Relaxed structures: Pm-3m CoAl(110) on P63/mmc Ru(10-10)

6 cells of CoAl(110) on 6 of Ru(10-10), with [1-10] along [1-210]; the film is strained by +1.7% and +1.0% in the plane and −0.3% along its normal. The learned potential PET-MAD placed the film on the substrate, for up to three pairs of terminations. DFT then relaxed up to 6 Å on each side of the interface, with the rest of the substrate held and the rest of the film rigid, and the same atoms of each slab alone.

The interface (36 Al, 36 Co and 60 Ru atoms), relaxed in r2SCAN+rVV10:
132
Lattice="8.0975 0 0 0 8.5338 0 0 0 35.84" pbc="T T F"
Ru 0.001 3.196 7.007
Ru 2.7 3.196 7.007
Ru 5.399 3.196 7.007
Ru 0.001 7.463 7.007
Ru 2.7 7.463 7.007
Ru 5.399 7.463 7.007
Ru 1.352 1.063 7.668
Ru 4.051 1.063 7.668
Ru 6.75 1.063 7.668
Ru 1.352 5.33 7.668
Ru 4.051 5.33 7.668
Ru 6.75 5.33 7.668
Ru 1.349 3.199 9.192
Ru 4.048 3.199 9.192
Ru 6.747 3.199 9.192
Ru 1.349 7.466 9.192
Ru 4.048 7.466 9.192
Ru 6.747 7.466 9.192
Ru 0 1.065 9.961
Ru 2.699 1.065 9.961
Ru 5.398 1.065 9.961
Ru 0 5.332 9.961
Ru 2.699 5.332 9.961
Ru 5.398 5.332 9.961
Ru 2.698 3.2 11.546
Ru 5.397 3.2 11.546
Ru 8.097 3.2 11.546
Ru 2.698 7.466 11.546
Ru 5.397 7.466 11.546
Ru 8.097 7.466 11.546
Ru 1.355 1.066 12.312
Ru 4.048 1.066 12.31
Ru 6.741 1.066 12.312
Ru 1.36 5.333 12.311
Ru 4.049 5.333 12.315
Ru 6.737 5.333 12.31
Ru 1.356 3.198 13.886
Ru 4.049 3.195 13.9
Ru 6.741 3.198 13.886
Ru 1.357 7.468 13.886
Ru 4.049 7.471 13.899
Ru 6.741 7.468 13.886
Ru -0.001 1.066 14.625
Ru 2.72 1.066 14.629
Ru 5.376 1.066 14.63
Ru 0.001 5.333 14.57
Ru 2.709 5.333 14.666
Ru 5.39 5.333 14.666
Ru 0 3.224 16.165
Ru 2.73 3.193 16.222
Ru 5.368 3.193 16.223
Ru 0 7.442 16.166
Ru 2.731 7.473 16.222
Ru 5.367 7.473 16.223
Ru 1.312 1.065 16.854
Ru 6.783 1.065 16.854
Ru 1.255 5.333 16.869
Ru 4.051 5.332 16.941
Ru 6.846 5.333 16.869
Ru 4.044 1.069 16.999
Co 4.057 3.579 18.692
Co 4.057 7.075 18.697
Al 1.97 2.505 18.806
Al 6.147 2.509 18.807
Co 0.009 4.055 18.809
Co 0.009 6.604 18.811
Al 6.148 8.147 18.804
Al 1.969 8.151 18.804
Co 0.009 1.061 19
Al 2.276 5.327 18.984
Al 5.837 5.327 18.986
Co 4.063 1.059 19.165
Al 0.01 2.513 20.849
Al 0.01 8.144 20.85
Co 2.031 1.061 20.886
Co 6.088 1.061 20.888
Al 4.059 2.533 20.92
Co 2.038 3.895 20.868
Co 6.079 3.895 20.869
Al 0.009 5.328 20.857
Al 4.057 5.328 20.869
Co 2.038 6.761 20.868
Co 6.079 6.761 20.869
Al 4.059 8.123 20.922
Co 0.01 3.907 22.846
Al 2.03 5.328 22.85
Co 0.01 6.749 22.846
Co 0.011 1.061 22.851
Co 4.059 1.061 22.862
Al 2.029 2.479 22.857
Al 6.089 2.478 22.857
Co 4.059 3.914 22.862
Al 6.087 5.328 22.85
Co 4.059 6.741 22.863
Al 2.029 8.178 22.857
Al 6.089 8.178 22.858
Co 2.035 1.061 24.832
Co 6.084 1.061 24.832
Al 0.01 2.483 24.84
Al 4.059 2.483 24.84
Co 2.035 3.906 24.832
Co 6.084 3.906 24.832
Al 0.01 5.328 24.84
Al 4.059 5.328 24.84
Co 2.035 6.75 24.832
Co 6.084 6.75 24.832
Al 0.01 8.173 24.84
Al 4.059 8.173 24.84
Co 0.01 1.06 26.782
Co 4.059 1.06 26.782
Al 2.034 2.483 26.824
Al 6.082 2.483 26.824
Co 0.01 3.905 26.782
Co 4.059 3.905 26.782
Al 2.034 5.328 26.824
Al 6.082 5.328 26.824
Co 0.01 6.749 26.782
Co 4.059 6.749 26.782
Al 2.034 8.172 26.824
Al 6.082 8.172 26.824
Co 2.034 1.059 28.706
Co 6.083 1.059 28.706
Co 2.034 3.904 28.706
Co 6.083 3.904 28.706
Co 2.034 6.749 28.706
Co 6.083 6.749 28.706
Al 0.009 2.484 28.853
Al 4.058 2.484 28.853
Al 0.009 5.328 28.853
Al 4.058 5.328 28.853
Al 0.009 8.173 28.853
Al 4.058 8.173 28.853

The strained slab of Pm-3m CoAl(110) alone (36 Al and 36 Co atoms), relaxed in r2SCAN+rVV10:
72
Lattice="8.0975 0 0 0 8.5338 0 0 0 23.04" pbc="T T F"
Al 2.039 2.484 6.497
Al 6.087 2.484 6.497
Al 2.038 5.329 6.497
Al 6.087 5.329 6.497
Al 2.038 8.174 6.497
Al 6.087 8.174 6.497
Co 0.014 1.062 6.64
Co 4.063 1.061 6.64
Co 0.014 3.906 6.64
Co 4.063 3.907 6.64
Co 0.014 6.751 6.64
Co 4.063 6.751 6.64
Al 0.014 2.484 8.536
Al 4.063 2.484 8.536
Al 0.014 5.329 8.536
Al 4.063 5.329 8.536
Al 0.014 8.174 8.536
Al 4.063 8.174 8.536
Co 2.038 1.062 8.571
Co 6.087 1.062 8.571
Co 2.039 3.906 8.571
Co 6.087 3.906 8.571
Co 2.039 6.751 8.571
Co 6.087 6.751 8.571
Co 0.014 1.062 10.534
Co 4.063 1.062 10.534
Al 2.038 2.484 10.523
Al 6.087 2.484 10.523
Co 0.014 3.906 10.534
Co 4.063 3.906 10.534
Al 2.038 5.329 10.523
Al 6.087 5.329 10.523
Co 0.014 6.751 10.534
Co 4.063 6.751 10.534
Al 2.038 8.174 10.523
Al 6.087 8.174 10.523
Co 2.039 1.062 12.506
Co 6.088 1.062 12.506
Al 0.013 2.484 12.514
Al 4.062 2.484 12.514
Co 2.039 3.907 12.506
Co 6.088 3.907 12.506
Al 0.013 5.329 12.514
Al 4.062 5.329 12.514
Co 2.039 6.751 12.506
Co 6.088 6.751 12.506
Al 0.013 8.173 12.514
Al 4.062 8.173 12.514
Co 0.014 1.061 14.456
Co 4.062 1.061 14.456
Al 2.037 2.484 14.497
Al 6.086 2.484 14.497
Co 0.014 3.905 14.456
Co 4.062 3.905 14.456
Al 2.037 5.329 14.497
Al 6.086 5.329 14.497
Co 0.014 6.75 14.456
Co 4.062 6.75 14.456
Al 2.037 8.173 14.497
Al 6.086 8.173 14.497
Co 2.038 1.06 16.38
Co 6.087 1.06 16.38
Co 2.038 3.905 16.38
Co 6.087 3.905 16.38
Co 2.038 6.749 16.38
Co 6.087 6.749 16.38
Al 0.013 2.484 16.527
Al 4.062 2.484 16.527
Al 0.013 5.329 16.527
Al 4.062 5.329 16.527
Al 0.013 8.174 16.527
Al 4.062 8.174 16.527
